Relaxed crystal structures

RbAg2Sc3Te6 (C2/m), relaxed in r2SCAN+rVV10:
{"group": "C2/m", "cell": {"a": 17.591, "b": 4.199, "c": 10.763, "beta": 111.6}, "sites": [["Rb", "2a", 0, 0, 0], ["Ag", "4i", 0.2874, 0, 0.0856], ["Sc", "2c", 0, 0, 0.5], ["Sc", "4i", 0.2861, 0, 0.3606], ["Te", "4i", 0.146, 0, 0.4417], ["Te", "4i", 0.3053, 0, 0.8374], ["Te", "4i", 0.4363, 0, 0.2984]]}

Ag2Te3 (P21212), relaxed in r2SCAN+rVV10:
{"group": "P2_12_12", "cell": {"a": 12.285, "b": 4.917, "c": 4.645}, "sites": [["Te", "2a", 0, 0, 0.0055], ["Te", "4c", 0.1408, 0.2913, 0.381], ["Ag", "4c", 0.1788, 0.6308, 0.9167]]}

Ag2Te3 (C2/c), relaxed in r2SCAN+rVV10:
{"group": "C2/c", "cell": {"a": 13.063, "b": 4.465, "c": 9.46, "beta": 82.26}, "sites": [["Te", "4e", 0, 0.1063, 0.25], ["Te", "8f", 0.8699, 0.5334, 0.4196], ["Ag", "8f", 0.8096, 0.8339, 0.1764]]}

Ag2Te3 (Fdd2), relaxed in r2SCAN+rVV10:
{"group": "Fdd2", "cell": {"a": 14.038, "b": 18.74, "c": 4.539}, "sites": [["Te", "8a", 0, 0, 0], ["Te", "16b", 0.8777, 0.0775, 0.3756], ["Ag", "16b", 0.8017, 0.9699, 0.7153]]}

AgTe (P21/c), relaxed in r2SCAN:
{"group": "P2_1/c", "cell": {"a": 4.61, "b": 5.451, "c": 9.58, "beta": 115.41}, "sites": [["Te", "4e", 0.2469, 0.1517, 0.107], ["Ag", "4e", 0.8231, 0.4887, 0.135]]}

AgTe (P21/c), relaxed in r2SCAN+rVV10:
{"group": "P2_1/c", "cell": {"a": 4.401, "b": 5.916, "c": 9.005, "beta": 116.68}, "sites": [["Te", "4e", 0.2597, 0.1366, 0.1147], ["Ag", "4e", 0.8728, 0.5066, 0.1234]]}

AgTe2 (C2), relaxed in r2SCAN:
{"group": "C2", "cell": {"a": 16.568, "b": 5.376, "c": 4.763, "beta": 77.46}, "sites": [["Te", "4c", 0.9301, 0, 0.8843], ["Te", "4c", 0.8252, 0.2807, 0.319], ["Ag", "4c", 0.7995, 0.634, 0.9323]]}

AgScTe4 (P21/c), relaxed in r2SCAN:
{"group": "P2_1/c", "cell": {"a": 7.091, "b": 7.111, "c": 7.083, "beta": 90.09}, "sites": [["Sc", "2a", 0, 0, 0], ["Ag", "2d", 0.5, 0, 0.5], ["Te", "4e", 0.3814, 0.3954, 0.3853], ["Te", "4e", 0.8899, 0.119, 0.614]]}

Sc2Te3 (Immm), relaxed in r2SCAN+rVV10:
{"group": "Immm", "cell": {"a": 4.085, "b": 5.828, "c": 12.594}, "sites": [["Sc", "4i", 0, 0, 0.1639], ["Te", "2b", 0, 0.5, 0.5], ["Te", "4j", 0.5, 0, 0.3276]]}

Ag2Te3 (C2), relaxed in r2SCAN+rVV10:
{"group": "C2", "cell": {"a": 12.798, "b": 4.726, "c": 4.727, "beta": 81.08}, "sites": [["Te", "2a", 0, 0, 0], ["Te", "4c", 0.8589, 0.3765, 0.344], ["Ag", "4c", 0.8145, 0.7029, 0.8842]]}
